Relaxed point defects in Ba2NdAlO5 (P21)

Each is one defect in a periodic cell, named by the atoms that it adds and removes. Nearby atoms may have rearranged, and its site needn't be the most stable one. Unless it was free, the lattice is the bulk crystal's, which may come from another functional.

One Al vacancy (Al11Ba24Nd12O60, net moment 1 μB), relaxed in r2SCAN:
107
Lattice="0 -12.2918 0 -10.916 0 6.7105 -22.1096 0 0.086" pbc="T T T"
O -6.193 -6.213 0.517
O -6.107 -0.076 0.544
O -20.746 -12.205 0.62
O -20.841 -6.063 0.624
O -13.392 -0.125 0.579
O -13.616 -6.581 0.784
Ba -20.458 -9.273 0.93
Ba -5.763 -9.183 0.913
Ba -20.4 -3.148 0.923
Ba -5.661 -3.091 0.913
Al -9.248 -9.365 1.049
Ba -13.175 -9.232 0.988
Ba -13.113 -2.996 1.006
Al -1.812 -9.366 1.052
Al -16.623 -9.119 1.143
Al -9.169 -3.26 1.131
Al -1.795 -3.201 1.056
Al -16.594 -2.975 1.144
O -3.168 -8.243 1.16
O -9.769 -11.048 1.273
O -10.59 -8.226 1.286
O -2.36 -11.01 1.432
O -17.142 -7.437 1.378
O -9.681 -4.937 1.395
O -2.33 -4.854 1.369
O -3.095 -2.027 1.363
O -17.104 -1.274 1.356
O -17.976 -10.209 1.517
O -17.959 -4.039 1.532
O -10.456 -2.116 1.571
Nd -11.646 -6.203 2.021
Nd -4.105 -6.237 2.068
Nd -4.178 -0.032 2.106
Nd -18.853 -12.28 2.237
Nd -18.906 -6.116 2.2
Nd -11.483 -0.072 2.239
O -8.044 -9.054 2.334
O -7.879 -3.01 2.344
O -15.413 -9.452 2.427
O -22.733 -8.988 2.431
O -15.367 -3.284 2.399
O -22.674 -2.873 2.395
Ba -15.093 -12.266 2.691
Ba -15.15 -6.207 2.749
Ba -7.752 -6.209 2.709
Ba -22.521 -0.132 2.658
Ba -7.755 -0.106 2.672
Ba -22.577 -6.164 2.792
O -5.386 -10.661 3.138
O -12.691 -4.486 3.191
O -12.709 -10.673 3.26
O -20.061 -7.837 3.308
O -27.289 -4.508 3.288
O -19.962 -1.752 3.26
O -12.994 -1.408 3.44
O -20.417 -10.996 3.55
O -27.59 -7.625 3.475
O -12.907 -7.606 3.517
O -27.59 -1.458 3.533
O -20.384 -4.85 3.576
Ba -25.261 -9.305 3.979
Ba -10.528 -9.118 3.966
O -24.844 -6.675 3.996
Ba -10.404 -3.247 4.03
Ba -25.279 -2.919 4.027
Ba -17.834 -9.255 4.05
Ba -17.821 -3.147 4.067
O -17.664 -12.059 4.349
O -10.38 -6.251 4.31
O -17.669 -5.904 4.336
O -10.279 -0.048 4.33
O -25.028 -0.144 4.37
Nd -21.415 -9.321 4.461
Nd -14.091 -3.132 4.497
Nd -21.413 -3.041 4.49
Nd -14.093 -9.277 4.554
Nd -28.836 -9.226 4.56
Nd -28.781 -3.219 4.582
O -29.885 -11.253 5.202
O -15.867 -7.876 5.208
O -30.155 -4.976 5.185
O -15.85 -1.76 5.242
O -22.481 -1.034 5.224
O -23.431 -4.415 5.254
O -15.125 -11.248 5.358
O -23.237 -10.479 5.394
O -15.159 -5.057 5.41
O -30.549 -7.922 5.489
O -30.422 -1.773 5.485
Al -23.773 -12.17 5.618
Al -16.446 -6.251 5.59
Al -9.123 -6.292 5.569
Al -16.428 -0.126 5.587
Ba -12.558 -6.153 5.719
Al -31.116 -0.15 5.658
Ba -12.533 -0.001 5.721
Ba -27.339 -12.274 5.758
Ba -26.554 -6.204 5.807
Ba -19.802 -6.164 5.82
Ba -19.897 -0.13 5.819
O -12.081 -9.333 6.118
O -19.56 -9.165 6.104
O -12.152 -3.071 6.09
O -26.951 -9.365 6.192
O -22.447 -4.748 6.16
O -26.897 -3.205 6.205
O -19.549 -3.007 6.166

F in place of one O atom (Al6Ba12FNd6O29, charge +1), relaxed in r2SCAN:
54
Lattice="-7.3699 -6.1459 0.0286 3.5461 -6.1459 -6.6819 3.8237 -6.1459 6.6532" pbc="T T T"
O 0.441 -8.118 -5.151
Nd -0.63 -12.295 -4.44
O 2.973 -9.062 -4.33
Ba 3.12 -6.219 -4.027
O -1.841 -10.596 -3.439
O -1.964 -13.739 -3.234
F -1.976 -7.586 -3.224
Ba 0.481 -9.302 -2.622
O 0.512 -6.097 -2.352
O 0.537 -12.164 -2.299
Nd -3.253 -9.319 -2.162
Nd 4.182 -9.238 -2.207
O -4.386 -11.145 -1.459
O 2.508 -13.968 -1.431
O 3.007 -11.116 -1.425
O -4.851 -7.817 -1.376
O 2.502 -7.831 -1.374
Al 1.815 -12.381 -1.083
Al -5.548 -6.22 -1.076
Al 1.774 -6.245 -1.112
Ba 5.686 -12.271 -0.986
Ba -1.72 -12.354 -0.893
Ba -1.75 -6.112 -0.86
O -1.242 -15.321 -0.572
O -1.329 -9.09 -0.621
O -1.302 -2.978 -0.556
O 1.305 -12.306 0.609
O -6.109 -6.106 0.598
O 1.243 -6.09 0.563
Ba 1.735 -15.407 0.843
Ba 1.749 -9.184 0.932
Ba 1.693 -3.033 0.938
Al -1.769 -15.416 1.113
Al -1.819 -9.272 1.072
Al -1.836 -3.149 1.122
O -2.484 -10.89 1.352
O 4.897 -10.873 1.386
O 4.386 -8.031 1.418
O -2.454 -4.781 1.408
O -3.03 -8.047 1.473
Nd 3.269 -12.249 2.152
Nd 3.191 -6.14 2.156
O -0.503 -15.192 2.338
O -0.54 -9.108 2.298
Ba -0.467 -12.255 2.643
Ba -0.429 -6.18 2.676
O 1.933 -4.555 3.248
O 1.921 -10.77 3.27
O 1.929 -7.649 3.374
Ba -3.108 -9.224 3.993
Ba 4.235 -9.177 3.995
O -2.97 -12.169 4.322
Nd 0.637 -9.229 4.442
O -0.523 -11.11 5.254

F in place of one O atom (Al6Ba12FNd6O29, charge -1), loosely relaxed in r2SCAN:
54
Lattice="-7.3699 -6.1459 0.0286 3.5461 -6.1459 -6.6819 3.8237 -6.1459 6.6532" pbc="T T T"
O 0.622 -8.013 -5.16
O 3.076 -9.104 -4.425
Nd -0.62 -12.338 -4.333
Ba 3.115 -6.216 -4.015
O -1.971 -10.755 -3.358
O -2.085 -7.742 -3.396
O -1.893 -13.795 -3.128
Ba 0.436 -9.28 -2.575
Nd 4.134 -9.29 -2.262
O 0.475 -12.079 -2.222
O 0.399 -6.191 -2.158
Nd -3.185 -9.271 -2.128
O 2.989 -11.165 -1.64
O -4.811 -7.747 -1.459
O 2.803 -4.896 -1.482
O 2.554 -7.786 -1.379
O 2.568 -13.883 -1.346
Al 1.772 -12.323 -1.031
Al -5.59 -6.22 -1.026
Al 1.75 -6.248 -1.032
Ba -1.856 -12.335 -0.866
Ba 5.484 -12.318 -0.879
Ba -1.911 -6.133 -0.885
O -1.569 -15.828 -0.607
O -1.34 -9.12 -0.572
O -1.347 -3.128 -0.578
F 0.06 -13.812 0.013
O 1.572 -11.805 0.649
O -6.022 -6.27 0.69
O 1.372 -6.141 0.675
Ba 1.872 -15.462 0.936
Ba 1.957 -9.218 1.013
Ba 1.816 -3.086 0.951
Al -1.776 -9.273 1.144
Al -1.791 -3.162 1.119
Al -1.671 -15.501 1.156
O -2.498 -10.856 1.411
O 4.635 -7.919 1.434
O -2.961 -8.025 1.546
O -2.538 -4.721 1.491
O 4.683 -10.755 1.646
Nd 3.191 -12.345 2.309
O -0.45 -9.085 2.29
Nd 3.269 -6.162 2.313
Ba -0.38 -12.378 2.506
Ba -0.423 -6.222 2.634
O 1.97 -4.522 3.182
O 1.887 -10.819 3.443
O 1.97 -7.691 3.427
Ba 4.246 -9.309 4.076
Ba -3.204 -9.218 4.261
Nd 0.594 -9.237 4.44
O -3.095 -12.134 4.499
O -0.654 -11.023 5.345

F in place of one O atom (Al6Ba12FNd6O29, atomic moments summing to 0.4 μB), loosely relaxed in r2SCAN:
54
Lattice="-7.3699 -6.1459 0.0286 3.5461 -6.1459 -6.6819 3.8237 -6.1459 6.6532" pbc="T T T"
O 0.511 -8.099 -5.115
Nd -0.653 -12.292 -4.449
O 3.019 -9.104 -4.33
Ba 3.124 -6.25 -4.019
O -1.848 -10.622 -3.372
O -1.966 -13.775 -3.276
F -1.982 -7.55 -3.216
Ba 0.463 -9.406 -2.527
O 0.548 -12.321 -2.328
O 0.476 -6.013 -2.31
Nd -3.286 -9.272 -2.189
Nd 4.181 -9.238 -2.189
O 2.587 -13.961 -1.501
O -4.418 -11.109 -1.465
O 2.918 -11.076 -1.366
O 2.48 -7.794 -1.436
O -4.948 -7.882 -1.326
Al -5.549 -6.241 -1.093
Al 1.76 -6.215 -1.11
Al 1.793 -12.422 -1.043
Ba 5.69 -12.262 -0.98
Ba -1.762 -12.345 -0.897
Ba -1.764 -6.125 -0.837
O -1.454 -8.868 -0.659
O -1.233 -15.332 -0.592
O -1.304 -3.012 -0.545
O -6.118 -6.088 0.582
O 1.255 -6.12 0.581
O 1.46 -12.7 0.675
Ba 1.793 -15.371 0.863
Ba 1.731 -9.1 0.922
Al -1.826 -9.223 1.032
Ba 1.747 -3.08 0.956
Al -1.739 -15.404 1.097
Al -1.811 -3.156 1.149
O -2.615 -10.788 1.326
O 4.939 -10.862 1.391
O 4.436 -7.993 1.39
O -2.467 -4.77 1.438
O -3.026 -7.988 1.476
Nd 3.303 -12.261 2.165
Nd 3.204 -6.145 2.189
O -0.472 -15.17 2.311
O -0.577 -9.072 2.299
Ba -0.422 -12.156 2.501
Ba -0.446 -6.196 2.728
O 1.91 -10.729 3.142
O 1.908 -4.601 3.308
O 1.934 -7.649 3.413
Ba -3.099 -9.167 3.974
Ba 4.23 -9.197 3.979
O -2.968 -12.167 4.313
Nd 0.659 -9.259 4.434
O -0.48 -11.179 5.215

F in place of one O atom (Al6Ba12FNd6O29, charge +1), relaxed in HSE06:
54
Lattice="-7.3699 -6.1459 0.0286 3.5461 -6.1459 -6.6819 3.8237 -6.1459 6.6532" pbc="T T T"
O 0.413 -8.131 -5.073
Nd -0.603 -12.297 -4.384
O 2.994 -9.063 -4.374
Ba 3.149 -6.226 -4.072
O -1.817 -10.593 -3.439
O -1.984 -13.726 -3.232
F -2.01 -7.567 -3.225
Ba 0.452 -9.297 -2.584
Nd 4.158 -9.242 -2.257
O 0.49 -6.109 -2.3
O 0.508 -12.172 -2.245
Nd -3.277 -9.334 -2.221
O -4.364 -11.167 -1.542
O 3.027 -11.139 -1.504
O 2.512 -13.984 -1.444
O -4.843 -7.834 -1.393
O 2.517 -7.848 -1.38
Al 1.837 -12.387 -1.083
Al 1.803 -6.251 -1.114
Al -5.528 -6.229 -1.077
Ba 5.624 -12.257 -1.011
Ba -1.777 -12.366 -0.911
Ba -1.804 -6.1 -0.887
O -1.347 -15.294 -0.591
O -1.436 -9.067 -0.641
O -1.407 -2.946 -0.571
O 1.409 -12.298 0.632
O -6.001 -6.104 0.623
O 1.358 -6.072 0.585
Ba 1.783 -15.401 0.865
Ba 1.805 -9.168 0.949
Ba 1.756 -3.019 0.963
Al -1.843 -9.275 1.073
Al 5.576 -9.271 1.086
Al -1.864 -3.141 1.128
O -2.482 -10.909 1.358
O 4.897 -10.89 1.399
O -2.457 -4.791 1.401
O 4.359 -8.053 1.499
O -3.057 -8.075 1.552
Nd 3.292 -12.247 2.207
O -0.516 -9.118 2.247
Nd 3.214 -6.137 2.208
O -0.476 -15.196 2.285
Ba -0.44 -12.236 2.608
Ba -0.397 -6.171 2.636
O 1.953 -10.746 3.265
O 1.96 -4.539 3.252
O 1.905 -7.633 3.376
Ba -3.134 -9.22 4.039
Ba 4.201 -9.156 4.03
O -2.999 -12.18 4.372
Nd 0.615 -9.228 4.39
O -0.508 -11.129 5.176

F in place of one O atom (Al6Ba12FNd6O29, charge -1), loosely relaxed in HSE06:
54
Lattice="-7.3699 -6.1459 0.0286 3.5461 -6.1459 -6.6819 3.8237 -6.1459 6.6532" pbc="T T T"
O 0.657 -8.001 -5.073
Nd -0.622 -12.32 -4.388
O 3.121 -9.163 -4.415
Ba 3.168 -6.301 -4.062
O -1.953 -13.816 -3.302
O -1.827 -10.654 -3.318
F -1.958 -7.559 -3.214
Ba 0.403 -9.491 -2.365
O 0.557 -12.417 -2.331
Nd -3.325 -9.264 -2.27
Nd 4.156 -9.255 -2.247
O 0.409 -5.963 -2.189
O -4.428 -11.101 -1.553
O 2.629 -13.935 -1.5
O 2.468 -7.79 -1.488
O 2.919 -11.078 -1.428
O -4.958 -7.916 -1.31
Al -5.544 -6.26 -1.081
Al 1.777 -6.209 -1.104
Al 1.777 -12.396 -0.986
Ba 5.582 -12.277 -0.974
Ba -1.853 -12.352 -0.924
Ba -1.869 -6.113 -0.838
O -1.623 -8.788 -0.701
O -1.353 -15.323 -0.617
O -1.4 -3.044 -0.576
O -6.024 -6.086 0.623
O 1.397 -6.12 0.62
O 1.699 -12.792 0.747
Ba 1.974 -15.385 0.9
Ba 1.796 -9.078 0.95
Al -1.821 -9.239 1.008
Ba 1.897 -3.133 0.982
Al -1.724 -15.398 1.106
Al -1.785 -3.152 1.155
O -2.721 -10.74 1.362
O 4.953 -10.849 1.451
O -2.984 -7.961 1.533
O 4.486 -7.98 1.489
O -2.527 -4.73 1.47
O -0.367 -15.175 2.213
Nd 3.37 -12.261 2.265
Ba -0.315 -12.132 2.341
O -0.575 -9.051 2.293
Nd 3.245 -6.161 2.284
Ba -0.445 -6.2 2.737
O 1.921 -10.713 3.127
O 1.91 -7.659 3.432
O 1.92 -4.629 3.354
Ba -3.1 -9.143 4.011
Ba 4.185 -9.2 4.054
O -3.032 -12.201 4.407
Nd 0.61 -9.264 4.383
O -0.504 -11.172 5.179

F in place of one O atom (Al6Ba12FNd6O29, atomic moments summing to 0.3 μB), relaxed in HSE06:
54
Lattice="-7.3699 -6.1459 0.0286 3.5461 -6.1459 -6.6819 3.8237 -6.1459 6.6532" pbc="T T T"
O 0.492 -8.116 -5.033
Nd -0.629 -12.295 -4.395
O 3.047 -9.112 -4.386
Ba 3.158 -6.251 -4.061
O -1.819 -10.612 -3.364
O -1.984 -13.765 -3.272
F -2.017 -7.529 -3.213
Ba 0.429 -9.402 -2.474
O 0.53 -12.33 -2.285
O 0.451 -6.021 -2.257
Nd -3.313 -9.281 -2.243
Nd 4.158 -9.243 -2.249
O -4.396 -11.128 -1.552
O 2.593 -13.974 -1.517
O 2.948 -11.097 -1.444
O 2.494 -7.81 -1.449
O -4.938 -7.898 -1.341
Al 1.823 -12.424 -1.051
Al -5.526 -6.246 -1.096
Al 1.79 -6.222 -1.117
Ba 5.632 -12.253 -1.008
Ba -1.811 -12.335 -0.919
Ba -1.821 -6.119 -0.857
O -1.572 -8.846 -0.673
O -1.349 -15.308 -0.607
O -1.413 -2.99 -0.564
O -6.01 -6.078 0.605
O 1.37 -6.107 0.597
O 1.576 -12.672 0.686
Ba 1.851 -15.359 0.885
Ba 1.778 -9.091 0.943
Al -1.856 -9.231 1.039
Ba 1.809 -3.072 0.97
Al -1.766 -15.409 1.106
Al -1.837 -3.161 1.152
O -2.629 -10.806 1.337
O 4.938 -10.883 1.408
O -2.476 -4.788 1.442
O 4.414 -8.013 1.478
O -3.055 -8.015 1.559
Nd 3.329 -12.258 2.22
Nd 3.227 -6.144 2.243
O -0.442 -15.176 2.261
O -0.563 -9.07 2.26
Ba -0.38 -12.139 2.447
Ba -0.419 -6.191 2.686
O 1.936 -10.712 3.138
O 1.928 -4.589 3.305
O 1.909 -7.637 3.41
Ba -3.128 -9.164 4.021
Ba 4.196 -9.188 4.02
O -2.998 -12.17 4.365
Nd 0.633 -9.256 4.382
O -0.464 -11.192 5.142

One O vacancy (Al6Ba12Nd6O29), relaxed in r2SCAN:
53
Lattice="-7.3699 -6.1459 0.0286 3.5461 -6.1459 -6.6819 3.8237 -6.1459 6.6532" pbc="T T T"
O 0.527 -8.052 -5.22
Nd -0.641 -12.306 -4.442
O 2.997 -9.099 -4.364
Ba 3.116 -6.176 -4.02
O -1.937 -10.674 -3.442
O -2.011 -7.647 -3.291
O -1.945 -13.767 -3.245
Ba 0.447 -9.256 -2.663
O 0.515 -12.158 -2.311
O 0.537 -6.035 -2.322
Nd 4.161 -9.246 -2.24
Nd -3.127 -9.25 -2.087
O 3.023 -11.152 -1.513
O 2.458 -13.979 -1.402
O -4.338 -11.153 -1.438
O -4.87 -7.837 -1.439
O 2.475 -7.843 -1.394
Al 1.803 -12.363 -1.106
Al -5.549 -6.238 -1.084
Al 1.807 -6.232 -1.1
Ba 5.651 -12.239 -0.952
Ba -1.739 -12.371 -0.879
Ba -1.742 -6.107 -0.917
O -1.334 -15.358 -0.641
O -1.241 -9.126 -0.573
O -1.283 -3.039 -0.578
O 1.308 -12.186 0.578
O -6.088 -6.179 0.597
O 1.276 -6.095 0.576
Ba 1.805 -15.369 0.906
Ba 1.772 -9.222 0.935
Ba 1.716 -3.052 0.92
Al -1.721 -15.427 1.113
Al -1.795 -9.279 1.102
Al -1.814 -3.149 1.099
O -2.487 -10.88 1.366
O 4.838 -10.864 1.373
O -3.016 -8.044 1.438
O 4.387 -8.036 1.411
O -2.5 -4.747 1.415
Nd 3.202 -12.305 2.214
Nd 3.211 -6.154 2.187
O -0.537 -9.096 2.333
Ba -0.42 -6.172 2.646
Ba -0.405 -12.256 2.669
O 1.937 -4.544 3.213
O 1.926 -10.709 3.281
O 1.901 -7.623 3.407
Ba -3.13 -9.248 4.017
Ba 4.233 -9.24 3.987
O -2.989 -12.141 4.349
Nd 0.625 -9.216 4.464
O -0.517 -11.127 5.262

One O vacancy (Al6Ba12Nd6O29, charge -2, atomic moments summing to 0.7 μB), loosely relaxed in r2SCAN:
53
Lattice="-7.3699 -6.1459 0.0286 3.5461 -6.1459 -6.6819 3.8237 -6.1459 6.6532" pbc="T T T"
O 0.657 -7.954 -5.295
O 3.175 -8.927 -4.662
Nd -0.572 -12.316 -4.357
Ba 3.186 -6.081 -4.217
O -1.986 -10.726 -3.483
O -1.993 -7.735 -3.337
O -1.831 -13.846 -3.243
Ba 0.402 -9.307 -2.607
Nd 3.99 -9.218 -2.489
O 0.418 -6.118 -2.194
O 0.335 -12.116 -2.141
Nd -3.138 -9.304 -2.125
O 2.81 -11.028 -1.675
O -4.739 -7.726 -1.564
O 2.525 -13.842 -1.54
O 2.85 -4.907 -1.494
O 2.49 -7.802 -1.384
Al 1.741 -12.317 -1.101
Al 1.76 -6.232 -1.071
Al -5.552 -6.23 -1.039
Ba -1.931 -12.532 -0.855
Ba 5.436 -12.117 -0.949
Ba -1.881 -6.113 -0.911
O 5.47 -9.29 -0.76
O -1.403 -3.25 -0.673
O -1.285 -9.12 -0.608
O 1.57 -12.058 0.631
O 1.378 -6.122 0.641
O -5.818 -6.495 0.675
Ba 1.873 -15.328 0.92
Ba 2.039 -9.307 0.933
Ba -5.417 -9.211 0.932
Al -1.767 -3.126 1.033
Al -1.645 -15.415 1.053
Al -1.731 -9.272 1.103
O -2.572 -10.794 1.364
O 4.65 -10.672 1.547
O -2.806 -7.925 1.498
O 4.622 -7.878 1.522
O -2.428 -4.672 1.595
O -0.377 -9.164 2.209
Nd 3.248 -12.342 2.305
Nd 3.255 -6.157 2.286
Ba -0.379 -12.377 2.547
Ba -0.395 -6.312 2.585
O 1.886 -4.614 3.254
O 1.869 -10.839 3.36
O 1.977 -7.717 3.37
Ba 4.259 -9.256 4.02
Ba -3.278 -9.265 4.331
Nd 0.604 -9.255 4.393
O -3.066 -12.175 4.474
O -0.633 -11.015 5.361

One O vacancy (Al6Ba12Nd6O29, charge -3, atomic moments summing to 0.4 μB), relaxed in r2SCAN:
53
Lattice="-7.3699 -6.1459 0.0286 3.5461 -6.1459 -6.6819 3.8237 -6.1459 6.6532" pbc="T T T"
O 0.835 -7.859 -5.171
Ba 3.273 -6.068 -4.392
Nd -0.478 -12.351 -4.235
O -1.977 -10.749 -3.566
O -1.938 -7.751 -3.335
O -1.733 -13.942 -3.227
Nd 3.936 -9.197 -2.601
Ba 0.348 -9.328 -2.534
Nd -3.208 -9.322 -2.264
O 0.214 -12.028 -1.972
O 0.274 -6.021 -1.983
O 2.44 -13.823 -1.68
O 2.718 -10.983 -1.736
O -4.667 -7.679 -1.583
O 2.408 -7.787 -1.479
O 2.807 -4.89 -1.539
Al 1.716 -12.309 -1.114
Al 1.739 -6.213 -1.058
Al -5.576 -6.246 -1.003
Ba 5.274 -12.14 -0.92
Ba -2.101 -6.105 -0.898
Ba -2.087 -12.556 -0.842
O -1.439 -9.285 -0.686
O 5.198 -9.22 -0.711
O -1.637 -3.247 -0.714
O 1.759 -12.161 0.637
O -5.604 -6.556 0.722
O 1.569 -6.126 0.686
Ba 1.926 -15.286 0.916
Ba 2.254 -9.305 0.879
Ba -5.16 -9.24 0.94
Al -1.598 -15.423 1.046
Al -1.741 -3.107 1.023
Al -1.703 -9.234 1.056
O -2.617 -7.756 1.377
O -2.643 -10.659 1.515
O 4.704 -7.822 1.564
O 4.663 -10.621 1.653
O -2.439 -4.599 1.682
O -0.194 -2.874 1.795
O -0.242 -9.143 1.993
Nd 3.321 -12.328 2.429
Nd 3.312 -6.169 2.391
Ba -0.313 -12.406 2.468
Ba -0.306 -6.302 2.491
O 1.809 -10.87 3.331
O 1.981 -7.773 3.318
O 1.861 -4.673 3.352
Ba 4.213 -9.229 4.114
Nd 0.508 -9.254 4.255
O -3.178 -12.394 4.618
Ba -3.382 -9.399 4.587
O -0.793 -10.961 5.25

One O vacancy (Al6Ba12Nd6O29, charge -1, atomic moments summing to 0.4 μB), loosely relaxed in r2SCAN:
53
Lattice="-7.3699 -6.1459 0.0286 3.5461 -6.1459 -6.6819 3.8237 -6.1459 6.6532" pbc="T T T"
O 0.525 -8.075 -5.243
Nd -0.636 -12.286 -4.451
O 3.025 -9.021 -4.427
Ba 3.114 -6.157 -4.012
O -1.944 -10.712 -3.396
O -2.04 -7.674 -3.332
O -1.885 -13.771 -3.228
Ba 0.439 -9.25 -2.666
O 0.512 -12.133 -2.302
Nd 4.147 -9.246 -2.301
O 0.484 -6.11 -2.299
Nd -3.153 -9.257 -2.097
O 3.023 -11.135 -1.604
O -4.87 -7.804 -1.462
O 2.891 -4.925 -1.458
O 2.511 -13.92 -1.408
O 2.506 -7.814 -1.422
Al 1.81 -12.321 -1.105
Al -5.564 -6.218 -1.09
Al 1.768 -6.243 -1.093
Ba -1.747 -12.347 -0.89
Ba 5.599 -12.211 -0.943
Ba -1.783 -6.115 -0.923
O -1.472 -15.679 -0.708
O -1.241 -9.121 -0.579
O -1.288 -3.134 -0.599
O 1.443 -11.963 0.577
O -6.093 -6.195 0.601
O 1.269 -6.163 0.589
Ba 1.771 -15.401 0.886
Ba 1.818 -9.223 0.938
Ba 1.737 -3.059 0.884
Al -1.683 -15.418 1.071
Al -1.79 -9.274 1.1
Al -1.803 -3.161 1.085
O -2.5 -10.868 1.342
O -2.993 -8.022 1.441
O 4.416 -8.028 1.383
O 4.827 -10.847 1.466
O -2.439 -4.767 1.458
Nd 3.202 -12.32 2.204
Nd 3.225 -6.158 2.202
O -0.524 -9.099 2.324
Ba -0.4 -12.302 2.583
Ba -0.421 -6.225 2.641
O 1.924 -4.531 3.122
O 1.926 -10.736 3.304
O 1.925 -7.641 3.411
Ba 4.248 -9.294 3.958
Ba -3.154 -9.206 4.069
O -3.008 -12.101 4.358
Nd 0.625 -9.23 4.462
O -0.536 -11.097 5.309

One O vacancy (Al6Ba12Nd6O29, charge -4), loosely relaxed in r2SCAN:
53
Lattice="-7.3699 -6.1459 0.0286 3.5461 -6.1459 -6.6819 3.8237 -6.1459 6.6532" pbc="T T T"
O 1.006 -7.771 -5.239
Nd -0.617 -12.318 -4.439
Nd -0.333 -6.236 -4.075
Ba 3.207 -6.21 -4.124
O -1.96 -7.723 -3.413
O -1.86 -13.888 -3.285
O -1.956 -10.809 -3.308
O 0.561 -12.409 -2.5
Ba 0.336 -9.573 -2.35
Nd 4.008 -9.254 -2.445
Nd -3.289 -9.234 -2.329
O 0.194 -5.888 -1.797
O 2.683 -10.959 -1.669
O 2.388 -7.672 -1.696
O 2.739 -13.761 -1.596
O 2.688 -4.779 -1.531
O -4.814 -7.698 -1.437
Al 1.636 -12.355 -1.011
Al -5.657 -6.197 -1.021
Al 1.726 -6.179 -1.019
Ba -1.858 -12.421 -0.927
Ba 5.126 -12.257 -0.869
Ba -2.164 -6.153 -0.9
O 5.478 -9.535 -0.689
O -1.624 -8.892 -0.73
O -1.558 -3.229 -0.706
O 2.307 -12.307 0.674
O -6.01 -6.352 0.694
O 1.601 -6.244 0.718
Ba 2.127 -15.172 0.864
Ba 2.119 -9.422 0.911
Ba -5.276 -9.319 0.939
Al -1.786 -9.236 0.997
Al -1.724 -3.128 1.035
Al -1.57 -15.389 1.095
O -2.71 -10.705 1.331
O -2.842 -7.872 1.455
O -2.611 -4.572 1.529
O -2.606 -13.976 1.559
O 4.859 -10.666 1.775
O -0.258 -3.094 1.967
Ba -0.13 -12.334 2.074
O -0.419 -9.086 2.093
Nd 3.318 -6.195 2.405
Ba -0.464 -6.264 2.6
O 1.903 -10.811 3.207
O 1.841 -4.663 3.259
O 1.967 -7.77 3.388
Ba 4.182 -9.226 4.138
Nd 0.521 -9.313 4.247
Ba -3.27 -9.147 4.329
O -3.252 -12.176 4.644
O -0.79 -10.932 5.401

One O vacancy (Al6Ba12Nd6O29, charge +2), relaxed in HSE06:
53
Lattice="-7.3699 -6.1459 0.0286 3.5461 -6.1459 -6.6819 3.8237 -6.1459 6.6532" pbc="T T T"
O 0.582 -7.977 -5.229
Nd -0.643 -12.293 -4.378
O 3.037 -9.131 -4.401
Ba 3.161 -6.28 -4.012
O -2.137 -10.701 -3.513
O -2.13 -7.744 -3.427
O -1.812 -13.804 -3.155
Ba 0.51 -9.192 -2.655
Ba 0.45 -3.139 -2.571
Nd 4.169 -9.267 -2.367
O 0.546 -12.009 -2.282
O 0.405 -6.306 -2.254
Nd -3.045 -9.282 -2.008
O -4.719 -7.743 -1.594
O 2.674 -4.746 -1.604
O 2.549 -13.876 -1.492
O 2.726 -7.687 -1.401
O 3.053 -11.033 -1.324
Al 1.833 -12.304 -1.081
Al -5.544 -6.244 -1.082
Al 1.771 -6.207 -1.107
Ba 5.605 -12.342 -0.986
Ba -1.65 -12.408 -0.864
Ba -1.89 -6.101 -0.866
O -1.335 -15.447 -0.622
O -1.208 -9.191 -0.568
O -1.35 -3.059 -0.621
O 1.266 -12.309 0.592
O -6.002 -6.342 0.618
O 1.332 -6.173 0.604
Ba 2.024 -15.334 0.856
Al 5.307 -9.339 0.876
Ba -5.506 -9.219 0.916
Ba 1.554 -9.222 0.92
Al -1.854 -9.267 1.087
Al -1.806 -3.127 1.078
O -2.72 -10.787 1.284
O -2.941 -7.905 1.377
O -2.604 -4.664 1.439
O -2.465 -14.028 1.679
O 4.964 -10.805 1.658
Nd 3.195 -6.189 2.223
Nd 3.142 -12.338 2.306
O -0.609 -9.221 2.336
Ba -0.43 -6.17 2.641
Ba -0.45 -12.227 2.688
O 1.916 -10.71 3.24
O 1.967 -4.602 3.225
O 1.883 -7.688 3.309
Ba -3.096 -9.316 4.017
O -3.036 -12.178 4.392
Nd 0.621 -9.224 4.413
O -0.625 -11.014 5.277

One O vacancy (Al6Ba12Nd6O29, charge +1, atomic moments summing to 0.3 μB), relaxed in HSE06:
53
Lattice="-7.3699 -6.1459 0.0286 3.5461 -6.1459 -6.6819 3.8237 -6.1459 6.6532" pbc="T T T"
O 0.565 -8.003 -5.192
Nd -0.624 -12.307 -4.368
O 3.039 -9.118 -4.414
Ba 3.155 -6.239 -4.03
O -2.021 -10.706 -3.438
O -2.095 -7.702 -3.393
O -1.9 -13.783 -3.214
Ba 0.474 -9.206 -2.64
O 0.497 -12.119 -2.262
Nd 4.161 -9.266 -2.328
O 0.419 -6.228 -2.252
Nd -3.084 -9.259 -2.065
O -4.789 -7.774 -1.565
O 2.775 -4.822 -1.585
O 3.045 -11.137 -1.517
O 2.486 -13.961 -1.42
O 2.639 -7.746 -1.421
Al 1.82 -12.348 -1.097
Al -5.54 -6.232 -1.087
Al 1.78 -6.221 -1.108
Ba 5.597 -12.291 -0.969
Ba -1.759 -12.401 -0.888
Ba -1.875 -6.107 -0.895
O -1.4 -15.41 -0.655
O -1.276 -9.141 -0.588
O -1.355 -3.055 -0.609
O 1.343 -12.19 0.597
O -5.995 -6.264 0.619
O 1.362 -6.168 0.605
Ba 1.95 -15.381 0.898
Ba 1.824 -3.049 0.909
Al 5.561 -9.313 1.004
Ba 1.727 -9.21 0.96
Al -1.824 -9.27 1.095
Al -1.817 -3.135 1.09
O -2.6 -10.836 1.33
O -2.975 -7.972 1.438
O -2.572 -4.696 1.447
O 4.868 -10.824 1.537
O 4.683 -7.92 1.575
Nd 3.217 -6.168 2.242
Nd 3.169 -12.324 2.278
O -0.539 -9.161 2.303
Ba -0.41 -6.166 2.613
Ba -0.433 -12.255 2.651
O 1.964 -4.552 3.192
O 1.933 -10.706 3.278
O 1.886 -7.645 3.368
Ba -3.124 -9.276 4.034
Ba 4.257 -9.294 4.054
O -3.039 -12.13 4.406
Nd 0.614 -9.215 4.419
O -0.569 -11.061 5.241
